Relaxed structures from a DFT study of Cu at the (21-31) twin boundary in hcp Ru

They can include metastable forms and reference structures, such as a clean host or a free molecule. Learned potentials proposed many of the starting structures, and made any amorphous part.

A periodic cell (CuRu167), relaxed in r2SCAN with the first 24 atoms held:
168
Lattice="8.6692 6.1701 0 -6.474 6.1701 0 0 0 24.8674" pbc="T T T"
Ru -2.416 6.273 0.571
Ru 2.632 6.273 0.571
Ru 7.68 6.273 0.571
Ru -1.919 2.56 0.914
Ru 3.129 2.56 0.914
Ru 1.702 8.73 0.914
Ru -0.534 4.715 1.592
Ru 4.514 4.715 1.592
Ru 3.087 10.885 1.592
Ru 0.551 2.303 1.689
Ru -0.875 8.473 1.689
Ru 4.173 8.473 1.689
Ru -2.361 2.955 23.524
Ru 2.687 2.955 23.524
Ru -3.431 5.287 23.465
Ru 1.617 5.287 23.465
Ru 6.665 5.287 23.465
Ru 1.261 9.125 23.524
Ru 0.234 3.251 24.295
Ru -1.192 9.421 24.295
Ru 3.856 9.421 24.295
Ru -5.105 6.892 24.648
Ru -0.057 6.892 24.648
Ru 4.99 6.892 24.648
Ru -3.013 4.411 2.405
Ru 2.035 4.411 2.407
Ru 0.608 10.581 2.406
Ru -4.111 6.793 2.515
Ru 0.936 6.792 2.515
Ru 5.984 6.792 2.515
Ru -0.154 0.36 3.266
Ru -1.581 6.53 3.266
Ru 3.467 6.53 3.267
Ru -1.239 2.756 3.481
Ru 3.809 2.756 3.482
Ru 2.384 8.927 3.482
Ru 1.283 2.462 4.162
Ru -0.144 8.633 4.164
Ru 4.904 8.63 4.165
Ru -4.854 4.866 4.262
Ru 0.194 4.866 4.263
Ru 5.242 4.867 4.264
Ru -2.329 4.577 4.998
Ru 2.718 4.577 4.999
Ru 1.292 10.748 4.999
Ru -3.395 6.976 5.146
Ru 1.652 6.974 5.144
Ru 6.699 6.974 5.143
Ru 0.554 0.513 5.863
Ru -0.873 6.683 5.864
Ru 4.176 6.683 5.865
Ru -0.518 2.933 6.032
Ru -1.946 9.102 6.029
Ru 3.1 9.103 6.028
Ru 0.582 8.792 6.741
Ru 5.63 8.791 6.737
Ru 2.014 2.623 6.756
Ru -4.12 5.04 6.885
Ru 0.929 5.043 6.888
Ru 5.977 5.039 6.889
Ru -1.593 4.757 7.637
Ru 3.455 4.752 7.638
Ru 2.027 10.926 7.637
Ru -2.645 7.15 7.772
Ru 7.446 7.146 7.762
Ru 2.391 7.153 7.77
Ru 4.914 6.842 8.5
Ru -5.177 6.856 8.485
Ru -0.131 6.853 8.486
Ru 0.209 3.105 8.613
Ru -1.22 9.269 8.609
Ru 3.832 9.271 8.607
Ru -2.285 2.806 9.283
Ru 2.76 2.807 9.294
Ru 1.334 8.976 9.292
Ru -3.421 5.181 9.53
Ru 1.626 5.187 9.542
Ru 6.681 5.187 9.548
Ru 4.141 4.92 10.243
Ru -0.907 4.901 10.267
Ru 2.725 11.091 10.269
Ru -0.52 1.121 10.36
Ru -1.929 7.285 10.369
Ru 3.099 7.293 10.37
Ru -4.456 7.05 11.033
Ru 0.596 7.07 11.046
Ru 5.645 7.063 11.04
Ru 0.967 3.238 11.107
Ru -0.473 9.392 11.109
Ru 4.585 9.396 11.095
Cu 3.45 2.934 11.821
Ru 2.002 9.113 11.85
Ru -1.63 2.926 11.856
Ru -2.803 5.434 12.207
Ru 2.247 5.466 12.223
Ru 7.323 5.474 12.217
Ru -5.475 6.075 13.008
Ru -0.456 6.071 12.995
Ru 4.6 6.07 12.996
Ru 0.474 3.621 13.345
Ru -0.938 9.783 13.323
Ru 4.096 9.782 13.358
Ru -0.898 1.457 14.024
Ru -2.346 7.61 14.021
Ru 2.715 7.623 14.023
Ru -2.002 3.863 14.118
Ru 3.063 3.854 14.086
Ru 1.621 10.037 14.115
Ru 1.58 1.766 14.832
Ru 0.144 7.93 14.83
Ru 5.197 7.929 14.836
Ru 1.245 5.549 14.938
Ru 6.298 5.553 14.94
Ru -3.802 5.549 14.956
Ru -1.288 5.814 15.685
Ru 3.766 5.797 15.684
Ru 2.342 11.978 15.696
Ru -0.196 3.42 15.91
Ru -1.62 9.585 15.902
Ru 3.423 9.584 15.912
Ru -2.715 3.709 16.597
Ru 2.339 3.718 16.576
Ru 0.905 9.881 16.593
Ru -3.047 7.477 16.684
Ru 1.998 7.475 16.684
Ru 7.047 7.477 16.688
Ru 0.904 1.599 17.424
Ru -0.525 7.769 17.422
Ru 4.522 7.762 17.423
Ru -4.507 5.37 17.572
Ru 0.541 5.37 17.566
Ru 5.586 5.37 17.567
Ru -1.98 5.662 18.29
Ru 3.066 5.661 18.286
Ru 1.641 11.831 18.289
Ru 4.144 3.24 18.45
Ru -0.902 3.241 18.456
Ru 2.719 9.41 18.455
Ru -3.433 3.553 19.168
Ru 1.617 3.553 19.163
Ru 0.189 9.723 19.165
Ru -3.775 7.306 19.315
Ru 1.272 7.305 19.314
Ru 6.32 7.305 19.314
Ru 0.175 1.419 20.066
Ru -1.252 7.589 20.065
Ru 3.795 7.589 20.065
Ru -5.245 5.197 20.194
Ru -0.197 5.196 20.192
Ru 4.85 5.196 20.192
Ru -2.711 5.491 20.911
Ru 2.336 5.491 20.909
Ru 7.383 5.492 20.911
Ru -1.623 3.074 21.031
Ru 3.425 3.075 21.029
Ru 1.997 9.245 21.03
Ru 0.877 3.371 21.716
Ru -0.55 9.541 21.716
Ru 4.497 9.541 21.717
Ru -4.461 7.162 21.967
Ru 0.586 7.161 21.966
Ru 5.634 7.161 21.967
Ru -0.503 1.276 22.696
Ru -1.928 7.447 22.695
Ru 3.118 7.446 22.695
Ru -0.89 5.06 22.795
Ru 4.157 5.06 22.794
Ru 2.731 11.23 22.795

A periodic cell (CuRu167), relaxed in r2SCAN with the first 24 atoms held:
168
Lattice="8.6692 6.1701 0 -6.474 6.1701 0 0 0 24.8674" pbc="T T T"
Ru -2.416 6.273 0.571
Ru 2.632 6.273 0.571
Ru 7.68 6.273 0.571
Ru -1.919 2.56 0.914
Ru 3.129 2.56 0.914
Ru 1.702 8.73 0.914
Ru -0.534 4.715 1.592
Ru 4.514 4.715 1.592
Ru 3.087 10.885 1.592
Ru 0.551 2.303 1.689
Ru -0.875 8.473 1.689
Ru 4.173 8.473 1.689
Ru -2.361 2.955 23.524
Ru 2.687 2.955 23.524
Ru -3.431 5.287 23.465
Ru 1.617 5.287 23.465
Ru 6.665 5.287 23.465
Ru 1.261 9.125 23.524
Ru 0.234 3.251 24.295
Ru -1.192 9.421 24.295
Ru 3.856 9.421 24.295
Ru -5.105 6.892 24.648
Ru -0.057 6.892 24.648
Ru 4.99 6.892 24.648
Ru -3.017 4.414 2.405
Ru 2.031 4.412 2.403
Ru 0.605 10.582 2.405
Ru -4.117 6.793 2.514
Ru 0.933 6.794 2.517
Ru 5.98 6.794 2.515
Ru -0.161 0.364 3.265
Ru -1.588 6.533 3.264
Ru 3.462 6.533 3.265
Ru -1.246 2.758 3.478
Ru 3.803 2.759 3.48
Ru 2.378 8.928 3.483
Ru 1.273 2.466 4.167
Ru -0.151 8.638 4.163
Ru 4.896 8.635 4.164
Ru -4.863 4.869 4.262
Ru 0.183 4.87 4.26
Ru 5.234 4.872 4.264
Ru -2.339 4.58 5.003
Ru 2.705 4.582 4.995
Ru 1.281 10.751 4.999
Ru -3.407 6.978 5.144
Ru 1.642 6.979 5.141
Ru 6.689 6.979 5.141
Ru 0.544 0.517 5.862
Ru -0.886 6.688 5.86
Ru 4.162 6.689 5.869
Ru -0.53 2.941 6.042
Ru -1.961 9.111 6.024
Ru 3.089 9.111 6.025
Ru 1.996 2.628 6.742
Ru 0.572 8.797 6.742
Ru 5.616 8.799 6.742
Ru 0.915 5.049 6.89
Ru 5.961 5.045 6.888
Ru -4.137 5.052 6.894
Ru -1.617 4.768 7.643
Ru 3.444 4.758 7.631
Ru 2.015 10.932 7.638
Ru 2.377 7.14 7.783
Ru -2.663 7.156 7.766
Ru 7.432 7.154 7.765
Ru -5.199 6.866 8.493
Ru -0.159 6.871 8.477
Ru 4.9 6.864 8.491
Ru 0.186 3.101 8.588
Ru -1.239 9.281 8.597
Ru 3.811 9.281 8.608
Ru -2.31 2.811 9.278
Ru 2.747 2.812 9.296
Ru 1.306 8.99 9.291
Ru -3.445 5.204 9.55
Ru 1.602 5.224 9.493
Ru 6.655 5.206 9.555
Ru -0.93 4.915 10.293
Ru 4.098 4.907 10.274
Ru 2.7 11.067 10.275
Ru -0.551 1.113 10.357
Ru -1.973 7.305 10.377
Ru 3.085 7.296 10.374
Cu 0.894 3.234 11.002
Ru -4.469 7.082 11.037
Ru 0.577 7.064 11.023
Ru 5.622 7.07 11.05
Ru -0.509 9.4 11.087
Ru 4.564 9.395 11.102
Ru -1.634 2.959 11.836
Ru 3.326 2.949 11.874
Ru 1.947 9.096 11.862
Ru 2.217 5.431 12.217
Ru -2.806 5.471 12.225
Ru 7.293 5.451 12.222
Ru -5.487 6.046 13.004
Ru -0.426 6.035 12.999
Ru 4.6 6.047 13.005
Ru 0.554 3.568 13.34
Ru -0.932 9.753 13.346
Ru 4.125 9.765 13.35
Ru -0.889 1.446 14.008
Ru -2.308 7.609 14.022
Ru 2.733 7.618 14.02
Ru -1.955 3.855 14.098
Ru 3.088 3.869 14.128
Ru 1.649 10.03 14.123
Ru 1.6 1.734 14.834
Ru 0.169 7.916 14.832
Ru 5.219 7.919 14.834
Ru -3.778 5.535 14.942
Ru 1.269 5.526 14.924
Ru 6.313 5.536 14.937
Ru -1.26 5.799 15.686
Ru 3.788 5.808 15.693
Ru 2.361 11.975 15.688
Ru -0.165 3.401 15.877
Ru -1.598 9.579 15.917
Ru 3.445 9.578 15.911
Ru -2.69 3.7 16.586
Ru 2.356 3.7 16.593
Ru 0.924 9.873 16.594
Ru -3.031 7.467 16.684
Ru 2.015 7.466 16.688
Ru 7.063 7.468 16.688
Ru 0.918 1.593 17.425
Ru -0.506 7.755 17.426
Ru 4.541 7.76 17.426
Ru -4.489 5.362 17.568
Ru 0.557 5.359 17.568
Ru 5.606 5.365 17.571
Ru -1.965 5.653 18.286
Ru 3.08 5.654 18.29
Ru 1.655 11.825 18.289
Ru -0.888 3.236 18.454
Ru 4.159 3.232 18.457
Ru 2.733 9.404 18.455
Ru -3.419 3.548 19.164
Ru 1.626 3.546 19.167
Ru 0.202 9.717 19.167
Ru -3.763 7.299 19.314
Ru 1.285 7.299 19.313
Ru 6.333 7.301 19.313
Ru 0.185 1.414 20.065
Ru -1.242 7.584 20.066
Ru 3.806 7.585 20.066
Ru -5.235 5.193 20.192
Ru -0.187 5.192 20.19
Ru 4.86 5.193 20.193
Ru -2.703 5.488 20.912
Ru 2.345 5.488 20.911
Ru 7.392 5.489 20.911
Ru -1.616 3.071 21.029
Ru 3.432 3.071 21.031
Ru 2.006 9.241 21.031
Ru 0.882 3.369 21.717
Ru -0.544 9.538 21.717
Ru 4.504 9.538 21.716
Ru -4.456 7.159 21.966
Ru 0.591 7.159 21.967
Ru 5.639 7.159 21.968
Ru -0.499 1.275 22.697
Ru -1.925 7.445 22.697
Ru 3.123 7.445 22.697
Ru -0.888 5.058 22.796
Ru 4.16 5.059 22.796
Ru 2.734 11.228 22.794

A periodic cell (CuRu167), relaxed in r2SCAN with the first 24 atoms held:
168
Lattice="8.6692 6.1701 0 -6.474 6.1701 0 0 0 24.8674" pbc="T T T"
Ru -2.416 6.273 0.571
Ru 2.632 6.273 0.571
Ru 7.68 6.273 0.571
Ru -1.919 2.56 0.914
Ru 3.129 2.56 0.914
Ru 1.702 8.73 0.914
Ru -0.534 4.715 1.592
Ru 4.514 4.715 1.592
Ru 3.087 10.885 1.592
Ru 0.551 2.303 1.689
Ru -0.875 8.473 1.689
Ru 4.173 8.473 1.689
Ru -2.361 2.955 23.524
Ru 2.687 2.955 23.524
Ru -3.431 5.287 23.465
Ru 1.617 5.287 23.465
Ru 6.665 5.287 23.465
Ru 1.261 9.125 23.524
Ru 0.234 3.251 24.295
Ru -1.192 9.421 24.295
Ru 3.856 9.421 24.295
Ru -5.105 6.892 24.648
Ru -0.057 6.892 24.648
Ru 4.99 6.892 24.648
Ru -3.013 4.411 2.407
Ru 2.034 4.411 2.408
Ru 0.608 10.581 2.407
Ru -4.112 6.793 2.517
Ru 0.935 6.794 2.516
Ru 5.984 6.793 2.516
Ru -0.155 0.361 3.267
Ru -1.581 6.531 3.267
Ru 3.466 6.531 3.267
Ru -1.238 2.758 3.482
Ru 3.809 2.757 3.482
Ru 2.383 8.928 3.482
Ru 1.282 2.465 4.166
Ru -0.144 8.633 4.166
Ru 4.905 8.634 4.165
Ru -4.855 4.869 4.265
Ru 0.193 4.869 4.268
Ru 5.24 4.867 4.266
Ru -2.332 4.578 5.001
Ru 2.717 4.578 5.001
Ru 1.29 10.748 5.002
Ru -3.397 6.976 5.146
Ru 1.651 6.974 5.146
Ru 6.7 6.975 5.146
Ru 0.553 0.515 5.866
Ru -0.874 6.684 5.866
Ru 4.175 6.684 5.865
Ru -0.522 2.935 6.033
Ru -1.95 9.105 6.03
Ru 3.099 9.105 6.028
Ru 2.004 2.622 6.747
Ru 0.58 8.793 6.742
Ru 5.632 8.793 6.745
Ru -4.121 5.045 6.889
Ru 0.925 5.044 6.889
Ru 5.973 5.043 6.89
Ru -1.594 4.756 7.641
Ru 3.449 4.757 7.642
Ru 2.027 10.928 7.64
Ru 2.4 7.15 7.766
Ru -2.649 7.153 7.772
Ru 7.448 7.153 7.77
Ru -5.183 6.86 8.493
Ru -0.131 6.856 8.493
Ru 4.918 6.859 8.488
Ru 0.211 3.11 8.637
Ru -1.225 9.277 8.612
Ru 3.83 9.275 8.609
Ru -2.289 2.809 9.293
Ru 2.751 2.811 9.298
Ru 1.337 8.973 9.286
Ru -3.428 5.19 9.538
Ru 6.674 5.188 9.544
Ru 1.622 5.179 9.557
Ru -0.914 4.91 10.275
Ru 4.143 4.903 10.272
Ru 2.714 11.073 10.27
Ru -0.523 1.116 10.381
Ru -1.946 7.288 10.375
Ru 3.106 7.281 10.37
Ru -4.46 7.076 11.042
Ru 0.596 7.06 11.041
Ru 5.651 7.07 11.042
Ru 0.952 3.244 11.13
Ru -0.466 9.391 11.1
Ru 4.588 9.399 11.095
Ru 3.409 2.933 11.85
Ru -1.613 2.95 11.894
Ru 1.993 9.094 11.852
Ru -2.824 5.45 12.215
Ru 7.299 5.437 12.207
Ru 2.242 5.461 12.203
Ru -0.471 6.041 12.999
Ru -5.497 6.051 13.003
Ru 4.605 6.071 12.992
Ru -0.953 9.796 13.347
Ru 4.093 9.776 13.354
Cu 0.489 3.655 13.453
Ru -0.914 1.438 14.015
Ru -2.318 7.625 14.006
Ru 2.715 7.611 14.013
Ru -2.006 3.875 14.095
Ru 3.039 3.853 14.108
Ru 1.626 10.027 14.115
Ru 1.601 1.747 14.808
Ru 0.147 7.932 14.826
Ru 5.189 7.934 14.84
Ru -3.8 5.547 14.95
Ru 6.315 5.572 14.933
Ru 1.253 5.561 14.974
Ru -1.277 5.801 15.686
Ru 3.783 5.805 15.683
Ru 2.348 11.97 15.695
Ru -0.189 3.414 15.897
Ru -1.628 9.581 15.899
Ru 3.428 9.584 15.914
Ru -2.713 3.707 16.586
Ru 2.335 3.709 16.594
Ru 0.906 9.878 16.588
Ru -3.049 7.471 16.68
Ru 1.998 7.463 16.673
Ru 7.051 7.476 16.68
Ru 0.904 1.593 17.413
Ru -0.53 7.767 17.418
Ru 4.522 7.762 17.427
Ru -4.505 5.367 17.567
Ru 0.542 5.366 17.564
Ru 5.59 5.369 17.568
Ru -1.979 5.661 18.288
Ru 3.069 5.657 18.285
Ru 1.641 11.83 18.288
Ru -0.898 3.24 18.44
Ru 4.146 3.241 18.452
Ru 2.72 9.411 18.457
Ru -3.428 3.552 19.163
Ru 1.617 3.552 19.163
Ru 0.19 9.721 19.163
Ru -3.774 7.304 19.312
Ru 1.275 7.305 19.312
Ru 6.322 7.304 19.312
Ru 0.175 1.421 20.061
Ru -1.251 7.588 20.063
Ru 3.796 7.588 20.065
Ru -5.244 5.196 20.192
Ru -0.197 5.195 20.193
Ru 4.852 5.196 20.19
Ru -2.711 5.49 20.909
Ru 2.338 5.491 20.909
Ru 7.385 5.49 20.91
Ru -1.623 3.074 21.029
Ru 3.425 3.074 21.029
Ru 1.997 9.242 21.028
Ru 0.877 3.369 21.714
Ru -0.549 9.541 21.715
Ru 4.498 9.54 21.716
Ru -4.46 7.16 21.964
Ru 0.587 7.16 21.965
Ru 5.635 7.161 21.966
Ru -0.501 1.276 22.693
Ru -1.928 7.447 22.696
Ru 3.119 7.446 22.696
Ru -0.89 5.059 22.792
Ru 4.158 5.06 22.794
Ru 2.731 11.23 22.794

A periodic cell (CuRu167), relaxed in r2SCAN with the first 24 atoms held:
168
Lattice="8.6692 6.1701 0 -6.474 6.1701 0 0 0 24.8674" pbc="T T T"
Ru -2.416 6.273 0.571
Ru 2.632 6.273 0.571
Ru 7.68 6.273 0.571
Ru -1.919 2.56 0.914
Ru 3.129 2.56 0.914
Ru 1.702 8.73 0.914
Ru -0.534 4.715 1.592
Ru 4.514 4.715 1.592
Ru 3.087 10.885 1.592
Ru 0.551 2.303 1.689
Ru -0.875 8.473 1.689
Ru 4.173 8.473 1.689
Ru -2.361 2.955 23.524
Ru 2.687 2.955 23.524
Ru -3.431 5.287 23.465
Ru 1.617 5.287 23.465
Ru 6.665 5.287 23.465
Ru 1.261 9.125 23.524
Ru 0.234 3.251 24.295
Ru -1.192 9.421 24.295
Ru 3.856 9.421 24.295
Ru -5.105 6.892 24.648
Ru -0.057 6.892 24.648
Ru 4.99 6.892 24.648
Ru -3.016 4.411 2.405
Ru 2.032 4.411 2.405
Ru 0.605 10.581 2.405
Ru -4.115 6.793 2.515
Ru 0.933 6.793 2.514
Ru 5.981 6.793 2.516
Ru -0.159 0.361 3.265
Ru -1.586 6.532 3.265
Ru 3.462 6.531 3.265
Ru -1.244 2.757 3.481
Ru 3.805 2.757 3.481
Ru 2.378 8.927 3.481
Ru 1.277 2.464 4.164
Ru -0.15 8.634 4.164
Ru 4.897 8.633 4.164
Ru -4.862 4.868 4.262
Ru 0.186 4.868 4.263
Ru 5.233 4.868 4.263
Ru -2.339 4.578 4.999
Ru 2.709 4.578 4.999
Ru 1.282 10.748 4.999
Ru -3.405 6.975 5.143
Ru 1.643 6.974 5.142
Ru 6.691 6.974 5.142
Ru 0.544 0.514 5.862
Ru -0.883 6.684 5.864
Ru 4.165 6.683 5.863
Ru -0.532 2.935 6.028
Ru -1.959 9.104 6.027
Ru 3.089 9.105 6.026
Ru 1.997 2.623 6.743
Ru 0.571 8.793 6.74
Ru 5.619 8.793 6.739
Ru -4.133 5.043 6.888
Ru 0.914 5.042 6.888
Ru 5.962 5.042 6.888
Ru -1.609 4.759 7.637
Ru 3.438 4.757 7.639
Ru 2.013 10.928 7.637
Ru -2.663 7.152 7.769
Ru 2.385 7.15 7.767
Ru 7.434 7.152 7.766
Ru -5.195 6.858 8.485
Ru -0.149 6.856 8.487
Ru 4.901 6.856 8.485
Ru 0.19 3.105 8.611
Ru -1.235 9.274 8.605
Ru 3.813 9.274 8.603
Ru -2.306 2.809 9.288
Ru 2.735 2.81 9.296
Ru 1.316 8.977 9.29
Ru -3.444 5.188 9.538
Ru 1.605 5.189 9.543
Ru 6.656 5.19 9.539
Ru -0.928 4.906 10.266
Ru 4.122 4.902 10.268
Ru 2.693 11.076 10.272
Ru -0.539 1.123 10.364
Ru -1.966 7.288 10.372
Ru 3.083 7.288 10.367
Ru -4.474 7.07 11.039
Ru 0.575 7.063 11.04
Ru 5.627 7.064 11.033
Ru 0.927 3.248 11.115
Ru -0.491 9.399 11.095
Ru 4.558 9.397 11.09
Ru -1.657 2.925 11.877
Ru 3.383 2.925 11.869
Ru 1.964 9.098 11.864
Ru -2.806 5.438 12.222
Ru 2.25 5.456 12.213
Ru 7.3 5.474 12.231
Ru -0.439 6.049 13.013
Ru -5.475 6.05 13.006
Ru 4.612 6.061 13.003
Ru 0.51 3.549 13.411
Ru -0.928 9.781 13.351
Ru 4.135 9.771 13.355
Ru -0.897 1.44 14.023
Ru -2.31 7.632 14.024
Ru 2.717 7.605 14.029
Ru -1.96 3.868 14.138
Ru 3.081 3.87 14.129
Ru 1.66 10.033 14.127
Ru 0.163 7.932 14.832
Ru 5.209 7.922 14.839
Ru 1.609 1.744 14.85
Ru 6.313 5.544 14.945
Ru 1.271 5.552 14.936
Ru -3.776 5.541 14.951
Ru -1.276 5.812 15.692
Ru 3.784 5.811 15.697
Ru 2.354 11.985 15.699
Cu -0.169 3.408 15.942
Ru -1.601 9.587 15.918
Ru 3.445 9.589 15.917
Ru -2.712 3.729 16.583
Ru 2.365 3.692 16.6
Ru 0.925 9.881 16.596
Ru -3.033 7.48 16.686
Ru 2.014 7.47 16.689
Ru 7.05 7.473 16.689
Ru 0.943 1.585 17.425
Ru -0.507 7.768 17.427
Ru 4.533 7.771 17.431
Ru -4.497 5.367 17.579
Ru 0.553 5.373 17.575
Ru 5.614 5.389 17.566
Ru -1.964 5.655 18.288
Ru 3.088 5.659 18.29
Ru 1.654 11.833 18.294
Ru -0.891 3.239 18.467
Ru 4.153 3.241 18.456
Ru 2.734 9.41 18.46
Ru -3.423 3.551 19.168
Ru 1.622 3.552 19.164
Ru 0.2 9.72 19.167
Ru -3.761 7.301 19.317
Ru 1.281 7.288 19.3
Ru 6.333 7.305 19.314
Ru 0.183 1.416 20.068
Ru -1.249 7.593 20.064
Ru 3.801 7.586 20.07
Ru -5.239 5.197 20.193
Ru -0.187 5.195 20.195
Ru 4.859 5.197 20.196
Ru -2.704 5.492 20.914
Ru 2.343 5.489 20.913
Ru 7.389 5.49 20.913
Ru -1.612 3.075 21.015
Ru 3.428 3.076 21.029
Ru 2.003 9.245 21.034
Ru 0.883 3.371 21.718
Ru -0.545 9.54 21.716
Ru 4.505 9.541 21.714
Ru -4.457 7.161 21.969
Ru 0.592 7.163 21.967
Ru 5.638 7.16 21.97
Ru -0.5 1.28 22.695
Ru -1.925 7.447 22.696
Ru 3.121 7.447 22.696
Ru -0.889 5.06 22.797
Ru 4.16 5.061 22.796
Ru 2.733 11.23 22.796

A periodic cell (CuRu167), relaxed in r2SCAN with the first 24 atoms held:
168
Lattice="8.6692 6.1701 0 -6.474 6.1701 0 0 0 24.8674" pbc="T T T"
Ru -2.416 6.273 0.571
Ru 2.632 6.273 0.571
Ru 7.68 6.273 0.571
Ru -1.919 2.56 0.914
Ru 3.129 2.56 0.914
Ru 1.702 8.73 0.914
Ru -0.534 4.715 1.592
Ru 4.514 4.715 1.592
Ru 3.087 10.885 1.592
Ru 0.551 2.303 1.689
Ru -0.875 8.473 1.689
Ru 4.173 8.473 1.689
Ru -2.361 2.955 23.524
Ru 2.687 2.955 23.524
Ru -3.431 5.287 23.465
Ru 1.617 5.287 23.465
Ru 6.665 5.287 23.465
Ru 1.261 9.125 23.524
Ru 0.234 3.251 24.295
Ru -1.192 9.421 24.295
Ru 3.856 9.421 24.295
Ru -5.105 6.892 24.648
Ru -0.057 6.892 24.648
Ru 4.99 6.892 24.648
Ru -3.014 4.41 2.405
Ru 2.034 4.41 2.404
Ru 0.607 10.58 2.406
Ru -4.113 6.79 2.514
Ru 0.936 6.793 2.515
Ru 5.981 6.792 2.512
Ru -0.158 0.358 3.261
Ru -1.584 6.529 3.26
Ru 3.466 6.531 3.264
Ru -1.241 2.758 3.479
Ru 3.809 2.755 3.481
Ru 2.381 8.926 3.48
Ru 1.282 2.462 4.16
Ru -0.144 8.634 4.164
Ru 4.901 8.631 4.16
Ru -4.856 4.866 4.263
Ru 0.193 4.867 4.26
Ru 5.237 4.865 4.262
Ru -2.328 4.575 5.014
Ru 2.714 4.578 4.999
Ru 1.288 10.746 4.997
Ru -3.398 6.972 5.138
Ru 1.649 6.972 5.142
Ru 6.695 6.97 5.137
Ru 0.548 0.509 5.861
Ru -0.872 6.683 5.86
Ru 4.171 6.681 5.863
Ru -0.524 2.923 6.018
Ru -1.957 9.106 6.026
Ru 3.092 9.1 6.024
Ru 2.01 2.615 6.734
Ru 5.626 8.79 6.734
Ru 0.576 8.773 6.75
Ru -4.128 5.038 6.887
Ru 0.919 5.037 6.882
Ru 5.97 5.038 6.889
Ru -1.597 4.746 7.604
Ru 3.446 4.756 7.636
Ru 2.022 10.921 7.638
Ru -2.65 7.143 7.767
Ru 7.441 7.145 7.757
Ru 2.4 7.15 7.769
Ru -5.186 6.849 8.472
Ru -0.136 6.843 8.482
Ru 4.917 6.874 8.489
Ru 0.226 3.084 8.591
Ru -1.227 9.267 8.603
Ru 3.822 9.276 8.606
Ru -2.304 2.807 9.274
Ru 2.754 2.807 9.287
Ru 1.32 8.973 9.29
Ru -3.444 5.21 9.547
Ru 1.641 5.168 9.54
Ru 6.659 5.192 9.539
Ru -0.533 1.12 10.346
Cu -0.922 4.938 10.252
Ru 4.127 4.905 10.266
Ru 2.701 11.072 10.268
Ru -1.994 7.29 10.362
Ru 3.099 7.294 10.377
Ru -4.481 7.073 11.04
Ru 0.579 7.059 11.045
Ru 5.642 7.082 11.046
Ru 0.925 3.234 11.07
Ru -0.496 9.404 11.095
Ru 4.579 9.411 11.089
Ru -1.606 2.97 11.838
Ru 3.38 2.92 11.864
Ru 1.96 9.096 11.857
Ru 2.253 5.453 12.207
Ru 7.303 5.457 12.209
Ru -2.842 5.488 12.27
Ru -5.485 6.056 13.017
Ru -0.461 6.095 12.979
Ru 4.611 6.073 13
Ru 0.483 3.621 13.356
Ru -0.931 9.783 13.35
Ru 4.113 9.773 13.352
Ru -0.908 1.467 14.005
Ru -2.323 7.645 14.04
Ru 2.725 7.627 14.023
Ru -1.988 3.869 14.115
Ru 3.065 3.875 14.119
Ru 1.644 10.042 14.121
Ru 1.58 1.761 14.83
Ru 0.159 7.931 14.837
Ru 5.208 7.932 14.844
Ru -3.787 5.551 14.945
Ru 1.251 5.554 14.935
Ru 6.306 5.552 14.946
Ru -1.271 5.812 15.7
Ru 3.775 5.815 15.695
Ru 2.35 11.988 15.691
Ru -0.189 3.419 15.91
Ru -1.614 9.591 15.912
Ru 3.435 9.59 15.915
Ru -2.708 3.713 16.596
Ru 2.339 3.716 16.592
Ru 0.915 9.884 16.593
Ru -3.045 7.48 16.693
Ru 2.005 7.48 16.691
Ru 7.053 7.48 16.693
Ru 0.908 1.6 17.427
Ru -0.518 7.769 17.43
Ru 4.53 7.769 17.43
Ru -4.502 5.374 17.576
Ru 0.548 5.373 17.573
Ru 5.596 5.374 17.573
Ru -1.975 5.664 18.289
Ru 3.073 5.663 18.291
Ru 1.646 11.834 18.292
Ru -0.896 3.243 18.458
Ru 4.15 3.244 18.457
Ru 2.723 9.413 18.457
Ru -3.428 3.554 19.169
Ru 1.62 3.554 19.168
Ru 0.193 9.725 19.169
Ru -3.77 7.307 19.317
Ru 1.278 7.307 19.317
Ru 6.326 7.307 19.316
Ru 0.178 1.421 20.068
Ru -1.248 7.591 20.067
Ru 3.8 7.591 20.068
Ru -5.241 5.199 20.195
Ru -0.194 5.198 20.194
Ru 4.854 5.199 20.196
Ru -2.709 5.493 20.913
Ru 2.339 5.493 20.913
Ru 7.387 5.493 20.912
Ru -1.62 3.077 21.032
Ru 3.427 3.076 21.032
Ru 2.001 9.246 21.033
Ru 0.878 3.372 21.718
Ru -0.547 9.542 21.718
Ru 4.5 9.542 21.718
Ru -4.46 7.162 21.969
Ru 0.588 7.162 21.969
Ru 5.636 7.162 21.969
Ru -0.501 1.277 22.697
Ru -1.928 7.447 22.697
Ru 3.12 7.447 22.697
Ru -0.889 5.061 22.796
Ru 4.158 5.061 22.796
Ru 2.732 11.231 22.797
